Relaxed structures from a DFT study of the etch step (*NH)2(*O)Si(OH) + HCl(g) → (*NH)2(*O)SiCl + H2O(g) (HCl replacing OH) on amorphous Si2N2O with 1.7 NH2, 3.4 OH and 3.4 NH per nm²

They can include metastable forms, forms that only their symmetry keeps from distorting, and reference structures, such as a clean host or a free molecule. Many lattices were held, and may come from another functional. Learned potentials proposed many of the starting structures, and made any amorphous part.

A slab (1 Cl, 25 H, 38 N, 18 O and 35 Si atoms), relaxed in r2SCAN+rVV10 with the first 43 atoms held:
117
Lattice="10.922 0 0 0.0679 10.7905 0 0 0 25" pbc="T T F"
H 0.708 9.594 6
H 10.115 7.177 6.79
N 0.896 10.101 6.853
H 7.609 5.787 6.981
H 4.85 7.588 7.139
H 3.106 3.447 7.18
H 0.412 4.178 7.151
H 6.426 8.573 7.28
H 3.903 5.499 7.486
H 7.761 3.693 7.649
O 9.733 1.228 7.785
H 4.053 0.94 7.923
N 7.094 8.241 7.956
Si 10.594 10.637 7.956
N 2.712 3.195 8.079
Si 4.576 6.609 8.206
Si 7.427 6.565 8.23
Si 10.137 7.73 8.165
N 9.49 9.339 8.226
N 7.232 0.273 8.261
Si 1.631 9.395 8.302
H 3.095 9.39 8.338
N 7.762 3.069 8.437
Si 1.142 3.917 8.402
H 6.286 0.528 8.525
Si 8.35 1.501 8.583
N 0.922 7.84 8.628
Si 3.59 1.934 8.909
Si 7.85 9.495 8.861
N 6.018 6.035 9.082
N 8.939 6.819 9.06
N 0.775 10.541 9.269
N 3.588 7.161 9.469
O 0.424 2.97 9.571
N 1.164 5.246 9.554
Si 1.85 6.815 9.665
O 4.874 2.335 9.835
O 2.588 1.441 10.069
Si 8.107 3.356 10.133
N 8.503 1.684 10.305
N 9.365 4.446 10.44
Si 9.002 6.091 10.548
Si 0.161 4.258 10.594
Si 1.458 0.442 10.606
N 7.647 9.659 10.613
Si 6.163 5.466 10.73
N 6.685 3.828 10.957
Si 3.836 7.178 11.186
Si 7.759 0.54 11.255
Si 5.558 2.572 11.295
O 10.343 6.602 11.282
N 2.105 7.255 11.347
O 2.456 10.037 11.263
N 7.525 6.308 11.391
O 4.798 5.894 11.5
N 0.435 1.045 11.883
N 6.261 1.113 11.973
N 0.135 9.107 12.048
O 4.391 8.377 12.137
Si 1.807 8.784 12.056
O 4.574 3.383 12.287
N 0.425 4.019 12.325
Si 7.959 9.212 12.324
Si 10.427 7.642 12.536
N 8.798 10.731 12.531
Si 10.466 10.612 12.659
Si 0.833 2.416 12.881
Si 8.006 6.414 13.033
N 8.831 7.914 12.966
N 2.449 2.228 13.343
N 6.64 9.337 13.429
Si 5.928 0.186 13.465
Si 3.694 3.354 13.62
Si 10.746 5.068 13.702
N 0.368 6.741 13.688
N 2.305 8.69 13.709
Si 3.986 8.976 13.657
N 8.988 5.154 13.76
N 4.314 10.677 13.763
O 3.206 4.797 14.182
O 10.89 2.131 14.267
N 6.875 6.453 14.29
O 10.733 10.443 14.284
Si 3.254 1.125 14.426
O 6.642 1.008 14.696
Si 6.448 8.101 14.71
N 4.404 2.388 14.846
Si 1.367 7.685 14.757
O 6.752 3.745 14.912
N 4.774 8.201 14.943
Si 7.711 5.058 14.992
N 0.627 4.548 15.131
Si 0.336 0.852 15.205
Si 6.028 2.355 15.39
H 4.249 7.448 15.384
N 2.013 0.666 15.524
Si 2.219 5.044 15.469
H 10.756 9.074 15.504
H 0.162 3.958 15.818
N 2.358 6.708 15.77
O 0.482 8.467 15.891
O 7.35 8.528 16.011
H 2.276 10.716 16.192
H 7.677 7.777 16.524
H 9.517 0.608 16.55
O 10.447 0.858 16.626
N 8.254 5.281 16.585
H 9.19 5.655 16.693
H 2.222 6.963 16.742
N 6.323 2.182 17.06
Cl 2.851 4.089 17.184
H 8.161 4.498 17.221
H 6.242 1.251 17.447
H 10.458 2.48 17.524
H 5.925 2.855 17.7
O 10.499 3.432 17.719
H 0.435 3.552 18.141

A slab (1 Cl, 25 H, 38 N, 18 O and 35 Si atoms), relaxed in r2SCAN+rVV10 with the first 43 atoms held:
117
Lattice="10.922 0 0 0.0679 10.7905 0 0 0 25" pbc="T T F"
H 0.708 9.594 6
H 10.115 7.177 6.79
N 0.896 10.101 6.853
H 7.609 5.787 6.981
H 4.85 7.588 7.139
H 3.106 3.447 7.18
H 0.412 4.178 7.151
H 6.426 8.573 7.28
H 3.903 5.499 7.486
H 7.761 3.693 7.649
O 9.733 1.228 7.785
H 4.053 0.94 7.923
N 7.094 8.241 7.956
Si 10.594 10.637 7.956
N 2.712 3.195 8.079
Si 4.576 6.609 8.206
Si 7.427 6.565 8.23
Si 10.137 7.73 8.165
N 9.49 9.339 8.226
N 7.232 0.273 8.261
Si 1.631 9.395 8.302
H 3.095 9.39 8.338
N 7.762 3.069 8.437
Si 1.142 3.917 8.402
H 6.286 0.528 8.525
Si 8.35 1.501 8.583
N 0.922 7.84 8.628
Si 3.59 1.934 8.909
Si 7.85 9.495 8.861
N 6.018 6.035 9.082
N 8.939 6.819 9.06
N 0.775 10.541 9.269
N 3.588 7.161 9.469
O 0.424 2.97 9.571
N 1.164 5.246 9.554
Si 1.85 6.815 9.665
O 4.874 2.335 9.835
O 2.588 1.441 10.069
Si 8.107 3.356 10.133
N 8.503 1.684 10.305
N 9.365 4.446 10.44
Si 9.002 6.091 10.548
Si 0.161 4.258 10.594
Si 1.458 0.439 10.607
N 7.652 9.656 10.613
Si 6.161 5.464 10.727
N 6.687 3.827 10.954
Si 3.834 7.176 11.19
Si 7.766 0.534 11.253
Si 5.572 2.561 11.287
O 10.337 6.603 11.293
N 2.103 7.255 11.348
O 2.451 10.034 11.27
N 7.521 6.308 11.383
O 4.793 5.887 11.497
N 0.431 1.04 11.884
N 6.265 1.103 11.96
O 4.39 8.372 12.148
Si 1.805 8.779 12.067
N 0.133 9.105 12.07
O 4.603 3.355 12.3
N 0.416 4.018 12.324
Si 7.954 9.214 12.331
N 8.798 10.731 12.535
Si 10.417 7.641 12.551
Si 10.464 10.611 12.677
Si 0.827 2.414 12.866
Si 7.988 6.415 13.027
N 8.818 7.913 12.97
N 2.446 2.232 13.328
N 6.633 9.346 13.433
Si 5.922 0.191 13.455
Si 3.677 3.374 13.593
Si 10.732 5.075 13.703
N 0.357 6.743 13.705
N 2.306 8.683 13.719
Si 3.985 8.982 13.666
N 8.973 5.156 13.755
N 4.306 10.695 13.754
O 3.164 4.829 14.073
O 10.899 2.145 14.265
N 6.848 6.454 14.273
O 10.726 10.464 14.304
Si 3.24 1.133 14.42
O 6.595 1.051 14.679
Si 6.447 8.103 14.723
Si 1.366 7.684 14.774
N 4.349 2.443 14.901
O 6.735 3.776 14.944
Si 7.707 5.083 14.996
N 4.776 8.231 14.963
Si 0.326 0.87 15.231
N 0.598 4.567 15.151
Si 6.009 2.386 15.409
Si 2.23 5.029 15.421
H 4.261 7.494 15.441
N 2.011 0.684 15.524
H 0.341 3.657 15.506
H 10.765 9.087 15.536
N 2.341 6.68 15.776
O 0.497 8.477 15.908
O 7.367 8.492 16.015
H 2.284 10.766 16.222
H 3.345 3.351 16.32
H 7.813 7.734 16.419
N 8.371 5.373 16.532
H 9.38 5.436 16.595
H 9.541 0.892 16.664
O 10.502 0.963 16.661
O 2.869 4.145 16.66
H 2.205 6.918 16.754
N 6.298 2.189 17.069
H 4.137 4.955 17.327
H 7.972 4.949 17.356
H 6.172 1.28 17.49
H 6.084 2.931 17.72
Cl 5.219 5.614 17.749

A slab (1 Cl, 25 H, 38 N, 18 O and 35 Si atoms), relaxed in r2SCAN+rVV10 with the first 43 atoms held:
117
Lattice="10.922 0 0 0.0679 10.7905 0 0 0 25" pbc="T T F"
H 0.708 9.594 6
H 10.115 7.177 6.79
N 0.896 10.101 6.853
H 7.609 5.787 6.981
H 4.85 7.588 7.139
H 3.106 3.447 7.18
H 0.412 4.178 7.151
H 6.426 8.573 7.28
H 3.903 5.499 7.486
H 7.761 3.693 7.649
O 9.733 1.228 7.785
H 4.053 0.94 7.923
N 7.094 8.241 7.956
Si 10.594 10.637 7.956
N 2.712 3.195 8.079
Si 4.576 6.609 8.206
Si 7.427 6.565 8.23
Si 10.137 7.73 8.165
N 9.49 9.339 8.226
N 7.232 0.273 8.261
Si 1.631 9.395 8.302
H 3.095 9.39 8.338
N 7.762 3.069 8.437
Si 1.142 3.917 8.402
H 6.286 0.528 8.525
Si 8.35 1.501 8.583
N 0.922 7.84 8.628
Si 3.59 1.934 8.909
Si 7.85 9.495 8.861
N 6.018 6.035 9.082
N 8.939 6.819 9.06
N 0.775 10.541 9.269
N 3.588 7.161 9.469
O 0.424 2.97 9.571
N 1.164 5.246 9.554
Si 1.85 6.815 9.665
O 4.874 2.335 9.835
O 2.588 1.441 10.069
Si 8.107 3.356 10.133
N 8.503 1.684 10.305
N 9.365 4.446 10.44
Si 9.002 6.091 10.548
Si 0.161 4.258 10.594
Si 1.457 0.44 10.609
N 7.654 9.655 10.613
Si 6.162 5.466 10.728
N 6.687 3.828 10.953
Si 3.834 7.177 11.188
Si 7.768 0.534 11.252
Si 5.574 2.56 11.286
O 10.338 6.604 11.292
N 2.103 7.255 11.348
O 2.451 10.035 11.271
N 7.521 6.311 11.386
O 4.794 5.888 11.499
N 0.43 1.039 11.887
N 6.265 1.1 11.955
O 4.39 8.376 12.141
Si 1.805 8.78 12.067
N 0.135 9.108 12.069
O 4.607 3.352 12.303
N 0.416 4.016 12.324
Si 7.957 9.216 12.329
Si 10.42 7.644 12.549
N 8.8 10.731 12.534
Si 10.465 10.61 12.685
Si 0.827 2.411 12.871
Si 7.993 6.422 13.029
N 8.823 7.917 12.97
N 2.45 2.231 13.325
N 6.634 9.344 13.431
Si 5.927 0.189 13.452
Si 3.678 3.371 13.591
Si 10.729 5.077 13.697
N 8.972 5.156 13.744
N 0.357 6.744 13.703
N 2.308 8.679 13.719
Si 3.985 8.984 13.66
N 4.311 10.695 13.754
O 3.172 4.825 14.082
O 10.907 2.138 14.272
N 6.868 6.461 14.291
O 10.726 10.453 14.309
Si 3.239 1.129 14.418
O 6.603 1.053 14.668
Si 6.445 8.108 14.721
Si 1.369 7.677 14.775
N 4.339 2.446 14.911
O 6.698 3.766 14.855
N 4.77 8.216 14.949
Si 7.696 5.048 14.97
N 0.586 4.569 15.145
Si 0.317 0.856 15.24
Si 6.004 2.382 15.386
Si 2.22 5.014 15.418
H 4.243 7.472 15.402
N 2.014 0.672 15.516
H 0.32 3.657 15.488
H 10.764 9.074 15.578
N 2.345 6.665 15.779
O 0.51 8.463 15.921
O 7.335 8.534 16.022
H 2.289 10.737 16.196
H 3.403 3.355 16.255
H 7.735 7.802 16.505
O 10.421 0.886 16.626
O 2.812 4.059 16.63
N 8.255 5.197 16.564
H 9.214 5.489 16.709
H 2.178 6.895 16.754
N 6.279 2.217 17.052
H 8.002 4.468 17.219
H 6.599 1.328 17.406
H 10.81 1.397 17.353
H 5.773 2.739 17.749
H 1.816 3.454 17.713
Cl 0.931 2.996 18.618

A slab (1 Cl, 25 H, 38 N, 18 O and 35 Si atoms), relaxed in r2SCAN+rVV10 with the first 43 atoms held:
117
Lattice="10.922 0 0 0.0679 10.7905 0 0 0 25" pbc="T T F"
H 0.708 9.594 6
H 10.115 7.177 6.79
N 0.896 10.101 6.853
H 7.609 5.787 6.981
H 4.85 7.588 7.139
H 3.106 3.447 7.18
H 0.412 4.178 7.151
H 6.426 8.573 7.28
H 3.903 5.499 7.486
H 7.761 3.693 7.649
O 9.733 1.228 7.785
H 4.053 0.94 7.923
N 7.094 8.241 7.956
Si 10.594 10.637 7.956
N 2.712 3.195 8.079
Si 4.576 6.609 8.206
Si 7.427 6.565 8.23
Si 10.137 7.73 8.165
N 9.49 9.339 8.226
N 7.232 0.273 8.261
Si 1.631 9.395 8.302
H 3.095 9.39 8.338
N 7.762 3.069 8.437
Si 1.142 3.917 8.402
H 6.286 0.528 8.525
Si 8.35 1.501 8.583
N 0.922 7.84 8.628
Si 3.59 1.934 8.909
Si 7.85 9.495 8.861
N 6.018 6.035 9.082
N 8.939 6.819 9.06
N 0.775 10.541 9.269
N 3.588 7.161 9.469
O 0.424 2.97 9.571
N 1.164 5.246 9.554
Si 1.85 6.815 9.665
O 4.874 2.335 9.835
O 2.588 1.441 10.069
Si 8.107 3.356 10.133
N 8.503 1.684 10.305
N 9.365 4.446 10.44
Si 9.002 6.091 10.548
Si 0.161 4.258 10.594
Si 1.458 0.439 10.608
N 7.654 9.655 10.613
Si 6.162 5.465 10.729
N 6.687 3.827 10.954
Si 3.834 7.177 11.188
Si 7.767 0.534 11.253
Si 5.57 2.561 11.288
O 10.338 6.607 11.288
N 2.103 7.256 11.348
O 2.452 10.035 11.27
N 7.522 6.308 11.389
O 4.794 5.888 11.498
N 0.434 1.041 11.885
N 6.265 1.102 11.96
O 4.393 8.375 12.142
Si 1.806 8.78 12.067
N 0.136 9.108 12.072
O 4.606 3.354 12.307
N 0.421 4.018 12.319
Si 7.958 9.213 12.329
Si 10.422 7.642 12.548
N 8.8 10.73 12.534
Si 10.466 10.613 12.68
Si 0.832 2.416 12.868
Si 7.996 6.415 13.032
N 8.824 7.914 12.971
N 2.451 2.232 13.333
N 6.636 9.342 13.432
Si 5.925 0.188 13.453
Si 3.683 3.37 13.605
Si 10.74 5.072 13.698
N 8.979 5.151 13.749
N 0.363 6.74 13.697
N 2.31 8.678 13.719
Si 3.987 8.98 13.661
N 4.31 10.691 13.758
O 3.186 4.825 14.1
O 10.898 2.147 14.261
N 6.876 6.457 14.298
O 10.724 10.468 14.308
Si 3.242 1.129 14.423
O 6.608 1.045 14.676
Si 6.449 8.105 14.722
Si 1.37 7.674 14.773
N 4.355 2.432 14.906
O 6.725 3.771 14.938
Si 7.722 5.061 14.994
N 4.775 8.214 14.951
N 0.606 4.567 15.136
Si 0.327 0.878 15.232
Si 6.01 2.375 15.401
Si 2.235 5.02 15.437
H 4.244 7.479 15.414
N 2.012 0.678 15.523
H 10.779 9.096 15.513
H 0.309 3.697 15.552
N 2.344 6.677 15.785
O 0.491 8.472 15.896
O 7.342 8.531 16.024
H 2.278 10.755 16.219
H 3.339 3.356 16.387
H 7.766 7.794 16.482
N 8.324 5.262 16.567
H 9.552 0.921 16.682
O 10.513 0.974 16.666
O 2.802 4.119 16.687
H 9.294 5.535 16.679
H 2.157 6.898 16.76
N 6.313 2.169 17.064
H 8.075 4.588 17.277
H 6.262 1.234 17.443
H 5.984 2.841 17.741
H 1.561 4.1 17.994
Cl 0.561 4.4 18.779

A slab (1 Cl, 25 H, 38 N, 18 O and 35 Si atoms), relaxed in r2SCAN+rVV10 with the first 43 atoms held:
117
Lattice="10.922 0 0 0.0679 10.7905 0 0 0 25" pbc="T T F"
H 0.708 9.594 6
H 10.115 7.177 6.79
N 0.896 10.101 6.853
H 7.609 5.787 6.981
H 4.85 7.588 7.139
H 3.106 3.447 7.18
H 0.412 4.178 7.151
H 6.426 8.573 7.28
H 3.903 5.499 7.486
H 7.761 3.693 7.649
O 9.733 1.228 7.785
H 4.053 0.94 7.923
N 7.094 8.241 7.956
Si 10.594 10.637 7.956
N 2.712 3.195 8.079
Si 4.576 6.609 8.206
Si 7.427 6.565 8.23
Si 10.137 7.73 8.165
N 9.49 9.339 8.226
N 7.232 0.273 8.261
Si 1.631 9.395 8.302
H 3.095 9.39 8.338
N 7.762 3.069 8.437
Si 1.142 3.917 8.402
H 6.286 0.528 8.525
Si 8.35 1.501 8.583
N 0.922 7.84 8.628
Si 3.59 1.934 8.909
Si 7.85 9.495 8.861
N 6.018 6.035 9.082
N 8.939 6.819 9.06
N 0.775 10.541 9.269
N 3.588 7.161 9.469
O 0.424 2.97 9.571
N 1.164 5.246 9.554
Si 1.85 6.815 9.665
O 4.874 2.335 9.835
O 2.588 1.441 10.069
Si 8.107 3.356 10.133
N 8.503 1.684 10.305
N 9.365 4.446 10.44
Si 9.002 6.091 10.548
Si 0.161 4.258 10.594
Si 1.458 0.439 10.607
N 7.653 9.656 10.613
Si 6.161 5.464 10.728
N 6.687 3.827 10.954
Si 3.834 7.176 11.19
Si 7.766 0.535 11.253
Si 5.572 2.561 11.287
O 10.337 6.603 11.293
N 2.103 7.254 11.349
O 2.451 10.033 11.27
N 7.521 6.308 11.383
O 4.793 5.886 11.496
N 0.43 1.039 11.883
N 6.265 1.103 11.96
O 4.389 8.372 12.148
Si 1.805 8.779 12.067
N 0.133 9.105 12.07
O 4.603 3.356 12.301
N 0.415 4.018 12.324
Si 7.954 9.214 12.331
N 8.798 10.731 12.535
Si 10.417 7.641 12.552
Si 10.464 10.61 12.676
Si 0.826 2.414 12.866
Si 7.988 6.415 13.028
N 8.818 7.913 12.971
N 2.446 2.232 13.327
N 6.633 9.347 13.435
Si 5.922 0.191 13.456
Si 3.676 3.373 13.593
Si 10.731 5.074 13.703
N 0.357 6.742 13.706
N 2.307 8.682 13.72
Si 3.985 8.982 13.666
N 8.972 5.157 13.757
N 4.306 10.695 13.755
O 3.162 4.828 14.072
O 10.898 2.145 14.264
N 6.847 6.454 14.274
O 10.727 10.463 14.303
Si 3.24 1.133 14.419
O 6.596 1.053 14.679
Si 6.446 8.103 14.723
Si 1.367 7.682 14.775
N 4.348 2.443 14.901
O 6.732 3.777 14.949
Si 7.704 5.084 14.998
N 4.775 8.231 14.963
Si 0.325 0.87 15.23
N 0.597 4.566 15.152
Si 6.007 2.386 15.41
Si 2.229 5.027 15.422
H 4.26 7.492 15.438
N 2.011 0.685 15.524
H 0.337 3.659 15.512
H 10.765 9.085 15.537
N 2.342 6.678 15.777
O 0.497 8.476 15.908
O 7.368 8.495 16.014
H 2.283 10.765 16.221
H 3.342 3.347 16.318
H 7.801 7.734 16.427
N 8.364 5.376 16.535
H 9.372 5.454 16.6
H 9.538 0.887 16.661
O 10.499 0.961 16.659
O 2.865 4.14 16.66
H 2.206 6.917 16.754
N 6.294 2.185 17.07
H 4.125 4.935 17.352
H 7.972 4.939 17.356
H 6.174 1.274 17.487
H 6.073 2.923 17.723
Cl 5.205 5.579 17.8

A slab (1 Cl, 23 H, 38 N, 17 O and 35 Si atoms), relaxed in r2SCAN+rVV10 with the first 43 atoms held:
114
Lattice="10.922 0 0 0.0679 10.7905 0 0 0 25" pbc="T T F"
H 0.708 9.594 6
H 10.115 7.177 6.79
N 0.896 10.101 6.853
H 7.609 5.787 6.981
H 4.85 7.588 7.139
H 3.106 3.447 7.18
H 0.412 4.178 7.151
H 6.426 8.573 7.28
H 3.903 5.499 7.486
H 7.761 3.693 7.649
O 9.733 1.228 7.785
H 4.053 0.94 7.923
N 7.094 8.241 7.956
Si 10.594 10.637 7.956
N 2.712 3.195 8.079
Si 4.576 6.609 8.206
Si 7.427 6.565 8.23
Si 10.137 7.73 8.165
N 9.49 9.339 8.226
N 7.232 0.273 8.261
Si 1.631 9.395 8.302
H 3.095 9.39 8.338
N 7.762 3.069 8.437
Si 1.142 3.917 8.402
H 6.286 0.528 8.525
Si 8.35 1.501 8.583
N 0.922 7.84 8.628
Si 3.59 1.934 8.909
Si 7.85 9.495 8.861
N 6.018 6.035 9.082
N 8.939 6.819 9.06
N 0.775 10.541 9.269
N 3.588 7.161 9.469
O 0.424 2.97 9.571
N 1.164 5.246 9.554
Si 1.85 6.815 9.665
O 4.874 2.335 9.835
O 2.588 1.441 10.069
Si 8.107 3.356 10.133
N 8.503 1.684 10.305
N 9.365 4.446 10.44
Si 9.002 6.091 10.548
Si 0.161 4.258 10.594
Si 1.459 0.44 10.606
N 7.649 9.658 10.613
Si 6.163 5.466 10.729
N 6.686 3.828 10.956
Si 3.835 7.177 11.186
Si 7.761 0.54 11.256
Si 5.559 2.572 11.295
O 10.341 6.603 11.287
N 2.103 7.255 11.347
O 2.455 10.035 11.263
N 7.524 6.31 11.388
O 4.797 5.893 11.5
N 0.436 1.041 11.885
N 6.263 1.113 11.973
O 4.391 8.375 12.137
Si 1.809 8.783 12.061
N 0.137 9.108 12.068
O 4.58 3.387 12.289
N 0.428 4.017 12.323
Si 7.96 9.211 12.325
Si 10.426 7.64 12.544
N 8.799 10.73 12.532
Si 10.466 10.614 12.675
Si 0.843 2.413 12.87
Si 8.003 6.415 13.029
N 8.829 7.913 12.968
N 2.457 2.229 13.336
N 6.64 9.332 13.428
Si 5.932 0.182 13.464
Si 3.7 3.355 13.623
Si 10.746 5.071 13.695
N 8.988 5.152 13.747
N 0.367 6.738 13.695
N 2.31 8.683 13.712
Si 3.99 8.972 13.658
N 4.319 10.673 13.757
O 3.211 4.792 14.195
O 10.912 2.145 14.268
N 6.877 6.446 14.291
O 10.725 10.467 14.302
Si 3.26 1.12 14.419
O 6.648 1.003 14.696
Si 6.45 8.095 14.711
N 4.408 2.382 14.842
Si 1.364 7.689 14.762
O 6.747 3.739 14.886
N 4.776 8.195 14.943
Si 7.716 5.043 14.974
Si 0.344 0.867 15.229
N 0.599 4.566 15.153
Si 6.03 2.351 15.38
H 4.251 7.447 15.39
N 2.024 0.661 15.513
H 0.32 3.669 15.523
Si 2.213 5.038 15.479
H 10.766 9.101 15.502
N 2.339 6.701 15.779
O 0.477 8.476 15.886
O 7.348 8.521 16.013
H 2.296 10.749 16.216
H 7.722 7.775 16.498
H 9.556 0.869 16.648
N 8.28 5.228 16.566
O 10.515 0.956 16.66
H 9.235 5.538 16.696
H 2.189 6.95 16.752
N 6.326 2.197 17.056
Cl 2.802 4.048 17.174
H 8.047 4.506 17.236
H 6.304 1.258 17.43
H 5.837 2.821 17.684
